Relaxed structures from a DFT study of Zn on In's site in free-standing monolayer InSe

They can include metastable forms and reference structures, such as a clean host or a free molecule. Learned potentials proposed many of the starting structures, and made any amorphous part.

A slab (In71Se72Zn, charge -2, net moment 1 μB), relaxed in r2SCAN+rVV10:
144
Lattice="24.0428 0 0 -12.0214 20.8217 0 0 0 21" pbc="T T F"
Se 3.993 2.306 7.839
Se 8.004 2.31 7.833
Se 12.015 2.311 7.833
Se 16.028 2.31 7.832
Se 20.04 2.306 7.832
Se -2.005 5.767 7.833
Se 1.997 5.77 7.833
Se 6.001 5.776 7.834
Se 10.01 5.78 7.834
Se 14.021 5.78 7.832
Se 18.031 5.778 7.832
Se -4.012 9.246 7.835
Se -0.005 9.246 7.834
Se 4.002 9.246 7.836
Se 8.009 9.25 7.833
Se 12.016 9.252 7.832
Se 16.024 9.251 7.831
Se -6.019 12.724 7.834
Se -2.01 12.72 7.833
Se 1.999 12.72 7.833
Se 6.01 12.723 7.835
Se 10.014 12.726 7.832
Se 14.019 12.725 7.83
Se -8.029 16.202 7.835
Se -4.017 16.194 7.832
Se -0.006 16.193 7.832
Se 4.007 16.194 7.835
Se 8.017 16.201 7.828
Se 12.017 16.202 7.833
Se -6.027 19.667 7.835
Se -2.013 19.665 7.835
Se 2.003 19.665 7.834
Se 6.019 19.665 7.829
Se -0.005 2.249 7.859
Se -10.076 19.694 7.85
Se 10.072 19.697 7.869
In -1.977 3.438 9.115
In 1.965 3.441 9.113
In 5.988 3.456 9.11
In 10.006 3.463 9.108
In 14.026 3.463 9.106
In 18.047 3.457 9.106
In -0.005 6.923 9.108
In 3.991 6.925 9.111
In 8.002 6.934 9.108
In 12.016 6.937 9.106
In 16.03 6.935 9.106
In 20.042 6.924 9.109
In -2.007 10.404 9.108
In 1.997 10.404 9.108
In 6.005 10.408 9.108
In 10.012 10.415 9.106
In 14.021 10.415 9.105
In 18.028 10.409 9.107
In -4.015 13.882 9.107
In -0.005 13.878 9.106
In 4.005 13.881 9.107
In 8.015 13.897 9.106
In 12.017 13.899 9.105
In 16.018 13.894 9.107
In -2.013 17.349 9.107
In -10.033 17.394 9.112
In -6.027 17.356 9.109
In 2.002 17.35 9.106
In 6.02 17.357 9.108
In 10.02 17.387 9.113
In -8.063 20.802 9.112
In -4.028 20.817 9.111
In -0.005 20.818 9.107
In 4.021 20.815 9.106
In 8.047 20.807 9.114
In 0.005 0 9.396
In -1.961 3.412 11.904
In 1.949 3.414 11.901
In 5.986 3.456 11.896
In 10.007 3.463 11.896
In 14.027 3.463 11.894
In 18.048 3.455 11.892
In -3.996 6.918 11.896
In -0.004 6.919 11.898
In 3.987 6.919 11.899
In 8.002 6.935 11.896
In 12.017 6.938 11.894
In 16.031 6.935 11.894
In -2.007 10.403 11.896
In 1.997 10.403 11.896
In 6.005 10.409 11.896
In 10.012 10.416 11.893
In 14.021 10.417 11.893
In 18.029 10.409 11.895
In -4.017 13.883 11.896
In -0.005 13.878 11.895
In 4.006 13.881 11.895
In 8.018 13.903 11.894
In 12.018 13.903 11.892
In 16.015 13.9 11.895
In -2.015 17.349 11.896
In -10.049 17.42 11.901
In -6.032 17.358 11.897
In 2.002 17.351 11.894
In 6.023 17.358 11.897
In 10.034 17.414 11.9
In -8.093 20.803 11.901
In -4.035 20.815 11.898
In -0.005 20.817 11.895
In 4.027 20.814 11.895
In 8.078 20.806 11.902
Zn -12.02 20.819 12.007
Se 10.096 19.709 13.142
Se -0.005 2.217 13.151
Se 3.994 2.306 13.168
Se 8.005 2.311 13.171
Se 12.017 2.311 13.169
Se 16.03 2.309 13.167
Se 20.036 2.307 13.172
Se -2.002 5.758 13.167
Se 1.993 5.76 13.169
Se 6.003 5.777 13.171
Se 10.012 5.781 13.168
Se 14.022 5.78 13.167
Se 18.03 5.776 13.167
Se -4.012 9.244 13.166
Se -0.005 9.245 13.169
Se 4.002 9.246 13.168
Se 8.011 9.252 13.169
Se 12.017 9.254 13.166
Se 16.023 9.251 13.168
Se -6.022 12.726 13.166
Se -2.01 12.721 13.168
Se 2.001 12.721 13.169
Se 6.013 12.727 13.166
Se 10.016 12.728 13.166
Se 14.018 12.726 13.168
Se -8.038 16.207 13.164
Se -4.018 16.195 13.169
Se -0.005 16.194 13.168
Se 4.008 16.196 13.165
Se 8.025 16.208 13.169
Se 12.016 16.199 13.169
Se -10.102 19.707 13.157
Se -6.038 19.669 13.166
Se -2.013 19.664 13.167
Se 2.006 19.665 13.166
Se 6.028 19.667 13.168

A slab (In71Se72Zn, charge +1), relaxed in HSE06:
144
Lattice="24.2335 0 0 -12.1167 20.9868 0 0 0 21" pbc="T T F"
Se 4.061 2.345 7.827
Se 8.088 2.332 7.847
Se 12.117 2.33 7.847
Se 16.145 2.332 7.847
Se 20.172 2.345 7.827
Se 0 2.504 7.812
Se 6.064 5.838 7.847
Se 10.099 5.831 7.847
Se 14.134 5.831 7.847
Se 18.17 5.838 7.847
Se -4.039 9.333 7.847
Se 4.038 9.333 7.847
Se 8.076 9.328 7.847
Se 12.117 9.325 7.846
Se 16.157 9.328 7.847
Se -6.053 12.823 7.847
Se 6.054 12.823 7.847
Se 10.093 12.816 7.847
Se 14.141 12.816 7.847
Se 12.117 16.298 7.827
Se -9.948 19.734 7.811
Se 9.948 19.735 7.812
Se -2.015 19.818 7.847
Se 2.015 19.818 7.848
Se -2.025 5.833 7.859
Se 2.025 5.833 7.859
Se 0 9.325 7.852
Se -2.019 12.826 7.852
Se 2.019 12.826 7.852
Se -8.078 16.317 7.859
Se -4.041 16.324 7.852
Se 0 16.322 7.852
Se 4.041 16.324 7.852
Se 8.078 16.316 7.859
Se -6.053 19.824 7.859
Se 6.053 19.824 7.859
In 0 0 8.075
In 8.102 0.004 9.108
In 12.117 0.001 9.107
In 16.132 0.004 9.108
In 4.126 0.066 9.145
In 20.108 0.066 9.145
In 2.12 3.54 9.145
In 6.094 3.518 9.102
In 10.108 3.504 9.105
In 14.126 3.504 9.105
In 18.14 3.518 9.102
In 22.113 3.54 9.145
In 0 7.006 9.115
In 4.054 7.014 9.108
In 8.089 7.002 9.105
In 12.117 6.996 9.105
In 16.145 7.002 9.105
In 20.179 7.014 9.108
In -6.06 10.493 9.106
In -2.019 10.497 9.108
In 2.019 10.497 9.108
In 6.06 10.493 9.106
In 10.097 10.481 9.105
In 14.136 10.481 9.105
In -4.036 13.99 9.108
In 0 13.991 9.109
In 4.036 13.99 9.108
In 8.07 13.968 9.108
In 12.117 13.95 9.102
In 16.164 13.969 9.108
In 10.111 17.381 9.145
In 14.122 17.381 9.145
In -6.049 17.484 9.115
In -2.017 17.487 9.108
In 2.017 17.487 9.108
In 6.049 17.484 9.115
In 4.046 0.031 11.938
In 8.088 0.003 11.908
In 12.117 0.001 11.907
In 16.145 0.003 11.908
In 20.187 0.031 11.939
In 2.05 3.489 11.938
In 6.08 3.51 11.906
In 10.105 3.503 11.905
In 14.128 3.503 11.905
In 18.154 3.51 11.906
In 22.183 3.489 11.939
In 0 7 11.911
In 4.047 7.003 11.908
In 8.086 7 11.905
In 12.117 6.996 11.905
In 16.147 7 11.905
In 20.186 7.003 11.907
In -6.06 10.493 11.907
In -2.02 10.495 11.908
In 2.02 10.495 11.908
In 6.059 10.493 11.907
In 10.098 10.484 11.905
In 14.136 10.484 11.905
In -4.038 13.99 11.908
In 0 13.991 11.908
In 4.038 13.99 11.908
In 8.075 13.981 11.908
In 12.117 13.966 11.905
In 16.158 13.981 11.908
In -6.055 17.487 11.912
In -2.018 17.489 11.908
In 2.018 17.488 11.908
In 6.055 17.487 11.912
In 10.12 17.467 11.938
In 14.113 17.467 11.938
Zn 0 0 12.862
Se 4.063 2.346 13.188
Se 8.084 2.335 13.159
Se 12.117 2.332 13.161
Se 16.15 2.334 13.159
Se 20.17 2.346 13.189
Se 0 2.369 13.16
Se -2.023 5.828 13.156
Se 2.023 5.828 13.156
Se 6.063 5.834 13.159
Se 10.099 5.831 13.161
Se 14.135 5.831 13.161
Se 18.17 5.834 13.159
Se -4.039 9.328 13.162
Se 0 9.326 13.162
Se 4.039 9.328 13.162
Se 8.078 9.328 13.161
Se 12.117 9.326 13.161
Se 16.156 9.328 13.161
Se -6.058 12.825 13.162
Se -2.02 12.825 13.161
Se 2.02 12.825 13.161
Se 6.058 12.825 13.162
Se 10.096 12.819 13.159
Se 14.137 12.819 13.159
Se -8.081 16.321 13.156
Se -4.04 16.324 13.162
Se 0 16.324 13.161
Se 4.04 16.324 13.162
Se 8.081 16.321 13.156
Se 12.117 16.295 13.188
Se -10.065 19.802 13.16
Se -6.058 19.825 13.156
Se -2.019 19.821 13.162
Se 2.019 19.821 13.162
Se 6.058 19.825 13.156
Se 10.065 19.802 13.16

A slab (In71Se72Zn, net moment 1 μB), relaxed in HSE06:
144
Lattice="24.2335 0 0 -12.1167 20.9868 0 0 0 21" pbc="T T F"
Se 4.048 2.337 7.825
Se 8.081 2.331 7.845
Se 12.117 2.331 7.84
Se 16.153 2.331 7.845
Se 20.186 2.337 7.825
Se -2.02 5.836 7.833
Se 2.02 5.836 7.833
Se 6.059 5.833 7.845
Se 10.098 5.83 7.841
Se 14.136 5.83 7.841
Se 18.175 5.833 7.845
Se -4.039 9.329 7.842
Se 0 9.325 7.847
Se 4.039 9.33 7.842
Se 8.077 9.327 7.84
Se 12.117 9.327 7.84
Se 16.156 9.327 7.84
Se -6.056 12.824 7.842
Se -2.019 12.825 7.842
Se 2.019 12.825 7.842
Se 6.056 12.824 7.842
Se 10.095 12.823 7.844
Se 14.139 12.823 7.844
Se -8.072 16.319 7.832
Se -4.04 16.324 7.846
Se 0 16.322 7.842
Se 4.04 16.324 7.846
Se 8.072 16.319 7.832
Se 12.117 16.313 7.823
Se -6.052 19.818 7.832
Se -2.017 19.82 7.842
Se 2.017 19.82 7.842
Se 6.052 19.818 7.832
Se 0 2.321 7.973
Se -10.105 19.825 7.968
Se 10.105 19.826 7.969
In 4.088 0.027 9.115
In 12.117 0.001 9.096
In 20.145 0.027 9.116
In 2.068 3.527 9.117
In 6.061 3.499 9.094
In 10.1 3.499 9.096
In 14.134 3.499 9.096
In 18.173 3.499 9.094
In 22.165 3.527 9.117
In -4.037 6.999 9.096
In 0 6.992 9.099
In 4.037 6.999 9.097
In 8.08 6.997 9.096
In 12.117 6.996 9.095
In 16.154 6.997 9.095
In -6.059 10.493 9.096
In -2.02 10.495 9.097
In 2.02 10.495 9.097
In 6.059 10.493 9.096
In 10.097 10.491 9.095
In 14.137 10.491 9.095
In -8.074 13.99 9.096
In -4.038 13.99 9.097
In 0 13.991 9.097
In 4.038 13.99 9.097
In 8.074 13.99 9.096
In 12.117 13.988 9.094
In 10.096 17.433 9.115
In 14.137 17.433 9.115
In -6.061 17.49 9.098
In -2.018 17.488 9.097
In 2.018 17.488 9.097
In 6.061 17.491 9.098
In -4.036 20.983 9.096
In 4.036 20.983 9.096
In -12.116 20.984 9.23
In 4.054 0.023 11.903
In 12.117 0.001 11.895
In 20.179 0.023 11.903
In 2.048 3.5 11.904
In 6.059 3.498 11.896
In 10.1 3.498 11.894
In 14.134 3.498 11.894
In 18.175 3.498 11.896
In 22.186 3.5 11.904
In -4.034 6.994 11.898
In 0 6.988 11.9
In 4.034 6.994 11.898
In 8.079 6.997 11.894
In 12.117 6.996 11.894
In 16.154 6.997 11.894
In -6.059 10.493 11.895
In -2.02 10.494 11.896
In 2.02 10.494 11.896
In 6.059 10.493 11.895
In 10.097 10.491 11.894
In 14.137 10.491 11.894
In -8.076 13.997 11.897
In -4.039 13.991 11.895
In 0 13.991 11.896
In 4.039 13.991 11.895
In 8.076 13.996 11.897
In 12.117 13.991 11.896
In -6.065 17.493 11.899
In -2.019 17.489 11.895
In 2.019 17.489 11.895
In 6.065 17.493 11.899
In 10.11 17.464 11.903
In 14.124 17.465 11.903
In -4.043 20.983 11.897
In 4.043 20.983 11.898
Zn 0 0.002 12.221
Se 0 2.297 13.035
Se -10.129 19.839 13.032
Se 10.128 19.839 13.033
Se 8.081 2.331 13.145
Se 12.117 2.332 13.15
Se 16.153 2.331 13.145
Se 6.06 5.832 13.145
Se 10.098 5.83 13.148
Se 14.136 5.83 13.148
Se 18.174 5.832 13.145
Se -4.039 9.328 13.148
Se 0 9.326 13.146
Se 4.039 9.328 13.148
Se 8.078 9.328 13.149
Se 12.117 9.327 13.148
Se 16.155 9.327 13.149
Se -6.058 12.825 13.148
Se -2.019 12.826 13.15
Se 2.019 12.826 13.15
Se 6.058 12.825 13.148
Se 10.096 12.823 13.145
Se 14.138 12.823 13.145
Se -4.041 16.324 13.145
Se 0 16.323 13.15
Se 4.041 16.324 13.146
Se -2.019 19.821 13.148
Se 2.019 19.821 13.148
Se 4.054 2.34 13.177
Se 20.18 2.34 13.177
Se -2.019 5.832 13.161
Se 2.019 5.832 13.161
Se -8.076 16.323 13.159
Se 8.076 16.323 13.16
Se 12.117 16.306 13.175
Se -6.057 19.82 13.16
Se 6.057 19.82 13.16

A slab (In71Se72Zn, net moment 1 μB), relaxed in HSE06:
144
Lattice="24.2335 0 0 -12.1167 20.9868 0 0 0 21" pbc="T T F"
In 0 0 7.464
Se 0 2.591 8.059
Se -9.872 19.691 8.061
Se 9.873 19.691 8.059
Se 4.061 2.344 8.169
Se 8.092 2.333 8.217
Se 12.117 2.33 8.227
Se 16.142 2.333 8.217
Se 20.174 2.344 8.168
Se 6.067 5.84 8.217
Se 10.102 5.832 8.224
Se 14.132 5.832 8.224
Se 18.167 5.84 8.216
Se -2.044 5.861 8.208
Se 2.045 5.861 8.209
Se -4.044 9.341 8.216
Se 0 9.339 8.215
Se 4.044 9.341 8.216
Se 8.077 9.328 8.226
Se 12.117 9.322 8.224
Se 16.157 9.328 8.227
Se -6.048 12.814 8.216
Se -2.016 12.827 8.224
Se 2.017 12.827 8.223
Se 6.049 12.814 8.216
Se 10.093 12.812 8.216
Se 14.142 12.812 8.216
Se -8.062 16.285 8.209
Se -4.028 16.317 8.216
Se 0 16.319 8.224
Se 4.029 16.317 8.215
Se 8.063 16.285 8.208
Se 12.117 16.298 8.168
Se -6.018 19.826 8.21
Se -2.005 19.818 8.217
Se 2.005 19.818 8.217
Se 6.019 19.827 8.209
In 4.067 0.023 9.435
In 20.167 0.023 9.434
In 2.054 3.51 9.435
In 22.181 3.51 9.434
In 0 6.998 9.45
In 6.056 17.487 9.45
In 10.104 17.453 9.434
In 14.13 17.453 9.434
In 8.102 0 9.474
In 12.117 -0.002 9.483
In 16.132 0 9.473
In 6.07 3.504 9.455
In 10.103 3.502 9.479
In 14.132 3.502 9.479
In 18.164 3.504 9.454
In -4.051 7.016 9.473
In 4.051 7.016 9.473
In 8.084 6.997 9.479
In 12.117 6.995 9.483
In 16.15 6.997 9.479
In -6.057 10.494 9.482
In -2.02 10.495 9.475
In 2.021 10.495 9.475
In 6.058 10.494 9.482
In 10.099 10.487 9.478
In 14.135 10.486 9.479
In -8.065 13.97 9.473
In -4.037 13.989 9.475
In 0.001 13.991 9.48
In 4.038 13.989 9.474
In 8.066 13.97 9.472
In 12.117 13.977 9.454
In -6.055 17.487 9.451
In -2.016 17.489 9.476
In 2.017 17.488 9.475
In 4.028 0.025 12.234
In 20.207 0.025 12.233
In 2.036 3.474 12.233
In 22.198 3.475 12.232
In 0.001 6.988 12.247
In -6.064 17.492 12.248
In 6.065 17.492 12.247
In 10.126 17.486 12.232
In 14.108 17.486 12.232
In 8.083 0.001 12.27
In 12.117 -0.002 12.282
In 16.151 0.001 12.269
In 6.064 3.5 12.256
In 10.1 3.5 12.278
In 14.134 3.5 12.278
In 18.171 3.5 12.256
In -4.042 6.999 12.269
In 4.043 6.999 12.269
In 8.081 6.996 12.278
In 12.117 6.995 12.283
In 16.153 6.996 12.278
In -6.056 10.494 12.282
In -2.02 10.49 12.275
In 2.021 10.49 12.275
In 6.057 10.494 12.281
In 10.098 10.49 12.278
In 14.136 10.49 12.278
In -8.076 13.985 12.268
In -4.041 13.991 12.275
In 0.001 13.991 12.278
In 4.042 13.991 12.274
In 8.077 13.986 12.268
In 12.117 13.985 12.255
In -2.021 17.49 12.275
In 2.022 17.49 12.275
Zn 0.001 0 13.151
Se 4.044 2.334 13.512
Se 8.074 2.334 13.522
Se 12.117 2.331 13.534
Se 16.161 2.334 13.522
Se 20.19 2.334 13.512
Se 0 2.367 13.494
Se -2.017 5.81 13.49
Se 2.018 5.81 13.49
Se 6.059 5.824 13.521
Se 10.098 5.83 13.536
Se 14.137 5.829 13.536
Se 18.175 5.824 13.521
Se -4.037 9.325 13.534
Se 0.001 9.314 13.518
Se 4.038 9.325 13.534
Se 8.078 9.328 13.533
Se 12.117 9.328 13.536
Se 16.156 9.328 13.533
Se -6.059 12.827 13.534
Se -2.02 12.824 13.529
Se 2.022 12.824 13.529
Se 6.06 12.828 13.533
Se 10.102 12.828 13.521
Se 14.132 12.828 13.52
Se -8.094 16.333 13.49
Se -4.05 16.329 13.519
Se 0.001 16.324 13.529
Se 4.051 16.329 13.518
Se 8.095 16.334 13.49
Se 12.117 16.317 13.511
Se -10.067 19.803 13.494
Se -6.076 19.829 13.491
Se -2.022 19.82 13.534
Se 2.023 19.82 13.534
Se 6.077 19.829 13.49
Se 10.068 19.803 13.494

A slab (In71Se72Zn, charge -1), relaxed in HSE06:
144
Lattice="24.2335 0 0 -12.1167 20.9868 0 0 0 21" pbc="T T F"
Se 4.03 2.327 7.847
Se 12.117 2.332 7.848
Se 16.16 2.331 7.85
Se 20.203 2.327 7.848
Se -2.017 5.82 7.849
Se 2.017 5.82 7.849
Se 6.056 5.826 7.85
Se 10.096 5.829 7.848
Se 14.137 5.829 7.849
Se 18.178 5.826 7.85
Se -4.038 9.324 7.849
Se 0 9.324 7.848
Se 4.038 9.324 7.849
Se 8.077 9.327 7.848
Se 12.117 9.328 7.848
Se 16.156 9.327 7.847
Se -6.06 12.826 7.848
Se -2.019 12.825 7.847
Se 2.02 12.825 7.848
Se 6.06 12.827 7.849
Se 10.098 12.828 7.848
Se 14.135 12.828 7.848
Se -8.084 16.33 7.846
Se -4.041 16.324 7.847
Se 0 16.323 7.848
Se 4.041 16.324 7.847
Se 8.084 16.33 7.846
Se 12.117 16.333 7.844
Se -6.067 19.824 7.847
Se -2.022 19.822 7.849
Se 2.022 19.822 7.849
Se 6.067 19.823 7.847
Se 0 2.282 7.865
Se 8.073 2.331 7.85
Se -10.142 19.847 7.867
Se 10.142 19.847 7.867
In -1.987 3.47 9.106
In 1.987 3.47 9.106
In 6.036 3.485 9.1
In 10.092 3.494 9.1
In 14.142 3.493 9.1
In 18.197 3.485 9.1
In -4.027 6.984 9.102
In 0 6.983 9.101
In 4.027 6.984 9.101
In 8.071 6.993 9.1
In 12.117 6.995 9.1
In 16.162 6.993 9.1
In -6.056 10.494 9.099
In -2.018 10.49 9.1
In 2.018 10.49 9.1
In 6.056 10.494 9.1
In 10.096 10.5 9.099
In 14.137 10.5 9.099
In -8.082 14.007 9.099
In -4.041 13.994 9.099
In 0 13.991 9.099
In 4.041 13.994 9.1
In 8.082 14.007 9.1
In 12.117 14.016 9.098
In -10.106 17.529 9.104
In -6.069 17.496 9.099
In -2.023 17.49 9.1
In 2.023 17.49 9.1
In 6.069 17.495 9.1
In 10.105 17.53 9.104
In -8.117 20.973 9.106
In -4.055 20.982 9.101
In 0 20.984 9.1
In 4.055 20.982 9.101
In 8.117 20.973 9.106
In 0 0.001 9.375
In -1.973 3.447 11.908
In 1.973 3.447 11.908
In 6.034 3.484 11.898
In 10.091 3.493 11.898
In 14.142 3.493 11.899
In 18.199 3.484 11.898
In -4.024 6.98 11.9
In 0 6.978 11.902
In 4.024 6.98 11.9
In 8.071 6.993 11.898
In 12.117 6.996 11.898
In 16.163 6.993 11.898
In -6.056 10.495 11.898
In -2.018 10.489 11.899
In 2.018 10.489 11.899
In 6.056 10.495 11.898
In 10.096 10.501 11.897
In 14.137 10.501 11.897
In -8.084 14.013 11.897
In -4.042 13.994 11.898
In 0 13.991 11.898
In 4.042 13.995 11.899
In 8.084 14.013 11.898
In 12.117 14.019 11.895
In -6.074 17.498 11.9
In -2.024 17.49 11.899
In 2.024 17.49 11.899
In 6.074 17.498 11.9
In -10.119 17.555 11.905
In 10.119 17.555 11.905
In -8.144 20.972 11.907
In -4.061 20.981 11.9
In 0 20.984 11.899
In 4.061 20.981 11.9
In 8.145 20.972 11.907
Zn 0 0.003 12.02
Se 0 2.26 13.144
Se 8.073 2.331 13.148
Se 16.161 2.331 13.148
Se -2.015 5.814 13.149
Se 2.015 5.814 13.149
Se 6.056 5.826 13.148
Se 10.096 5.829 13.149
Se 14.137 5.829 13.149
Se 18.178 5.826 13.148
Se -4.039 9.324 13.148
Se 4.039 9.324 13.148
Se 8.078 9.328 13.149
Se 12.117 9.329 13.148
Se 16.155 9.328 13.149
Se -6.063 12.829 13.147
Se -2.02 12.825 13.15
Se 2.02 12.825 13.15
Se 6.063 12.829 13.147
Se 10.1 12.83 13.146
Se 14.134 12.83 13.146
Se -8.09 16.335 13.147
Se -4.043 16.325 13.149
Se 0 16.324 13.15
Se 4.043 16.325 13.149
Se 8.09 16.335 13.147
Se -6.075 19.825 13.149
Se -2.024 19.822 13.148
Se 2.024 19.823 13.148
Se 6.075 19.825 13.149
Se -10.161 19.857 13.139
Se 10.161 19.858 13.14
Se 4.032 2.328 13.156
Se 12.117 2.332 13.15
Se 20.201 2.328 13.156
Se 0 9.324 13.15
Se 12.117 16.33 13.154

A slab (In71Se72Zn, charge +1), relaxed in rev-vdW-DF2:
144
Lattice="24.2958 0 0 -12.1479 21.0408 0 0 0 21" pbc="T T F"
Se 8.107 2.341 7.79
Se 12.148 2.337 7.785
Se 16.189 2.337 7.792
Se 4.073 2.354 7.774
Se 20.224 2.351 7.775
Se 0 2.524 7.779
Se -2.028 5.849 7.809
Se 10.123 5.848 7.791
Se 14.169 5.846 7.786
Se 2.031 5.851 7.814
Se 6.079 5.855 7.8
Se 18.218 5.852 7.791
Se 0.003 9.348 7.8
Se -4.047 9.356 7.786
Se 4.051 9.357 7.803
Se 8.096 9.353 7.801
Se 12.145 9.35 7.791
Se 16.197 9.352 7.785
Se 10.116 12.85 7.803
Se 14.174 12.85 7.79
Se -6.069 12.855 7.781
Se -2.021 12.858 7.789
Se 2.027 12.857 7.8
Se 6.07 12.854 7.803
Se 12.146 16.337 7.775
Se -8.1 16.358 7.798
Se -4.051 16.366 7.785
Se 0.003 16.363 7.789
Se 4.055 16.365 7.802
Se 8.096 16.356 7.814
Se -9.964 19.779 7.774
Se 9.962 19.778 7.785
Se -6.068 19.876 7.798
Se -2.02 19.87 7.782
Se 2.022 19.868 7.788
Se 6.068 19.872 7.81
In 0 0 8.122
In 8.124 0.004 9.081
In 12.148 0.001 9.079
In 16.172 0.003 9.09
In 4.143 0.071 9.13
In 20.151 0.072 9.138
In 6.109 3.527 9.087
In 10.135 3.513 9.081
In 14.161 3.513 9.08
In 18.187 3.527 9.085
In 2.133 3.552 9.137
In 22.163 3.553 9.136
In 0 7.025 9.103
In 4.065 7.033 9.101
In 8.11 7.02 9.092
In 12.148 7.014 9.083
In 16.186 7.02 9.079
In 20.231 7.033 9.088
In -6.075 10.52 9.077
In -2.024 10.524 9.084
In 2.025 10.524 9.095
In 6.075 10.519 9.1
In 10.124 10.507 9.093
In 14.172 10.507 9.081
In -4.046 14.025 9.076
In 0 14.027 9.084
In 4.046 14.025 9.096
In 8.089 14.003 9.102
In 12.149 13.987 9.089
In 16.207 14.003 9.081
In 10.138 17.415 9.139
In 14.159 17.417 9.131
In -6.064 17.528 9.086
In -2.021 17.532 9.076
In 2.021 17.532 9.086
In 6.065 17.529 9.105
In 4.062 0.035 11.929
In 8.11 0.002 11.888
In 12.148 0.001 11.887
In 16.186 0.002 11.897
In 20.232 0.037 11.937
In 2.062 3.5 11.936
In 6.097 3.52 11.899
In 10.133 3.512 11.889
In 14.164 3.512 11.887
In 18.2 3.52 11.897
In 22.235 3.5 11.936
In 0 7.02 11.907
In 4.058 7.022 11.908
In 8.108 7.019 11.9
In 12.148 7.014 11.891
In 16.188 7.018 11.887
In 20.239 7.022 11.896
In -6.075 10.52 11.885
In -2.024 10.523 11.891
In 2.025 10.522 11.903
In 6.075 10.52 11.908
In 10.124 10.509 11.9
In 14.172 10.51 11.888
In -4.047 14.026 11.884
In 0 14.027 11.891
In 4.048 14.025 11.904
In 8.095 14.016 11.91
In 12.149 14.001 11.9
In 16.201 14.016 11.888
In -6.069 17.53 11.89
In -2.022 17.533 11.884
In 2.023 17.533 11.893
In 6.07 17.531 11.909
In 10.147 17.502 11.938
In 14.149 17.505 11.93
Zn 0.003 0 12.785
Se 8.108 2.338 13.18
Se 12.149 2.336 13.18
Se 16.188 2.341 13.181
Se 0.001 2.365 13.174
Se 4.079 2.353 13.224
Se 20.217 2.356 13.226
Se -2.03 5.846 13.188
Se 2.026 5.844 13.192
Se 6.081 5.848 13.191
Se 10.128 5.844 13.186
Se 14.172 5.845 13.181
Se 18.215 5.852 13.181
Se 12.151 9.348 13.186
Se -4.05 9.355 13.182
Se -0.003 9.353 13.191
Se 4.048 9.354 13.198
Se 8.1 9.351 13.196
Se 16.199 9.352 13.179
Se 14.178 12.849 13.18
Se -6.071 12.857 13.177
Se -2.026 12.859 13.179
Se 2.021 12.86 13.19
Se 6.071 12.858 13.199
Se 10.124 12.85 13.191
Se 12.151 16.332 13.226
Se -8.097 16.361 13.177
Se -4.049 16.365 13.175
Se -0.002 16.366 13.18
Se 4.047 16.367 13.191
Se 8.1 16.363 13.196
Se -10.096 19.857 13.172
Se -6.07 19.872 13.176
Se -2.023 19.87 13.177
Se 2.02 19.871 13.184
Se 6.07 19.876 13.19
Se 10.1 19.858 13.17
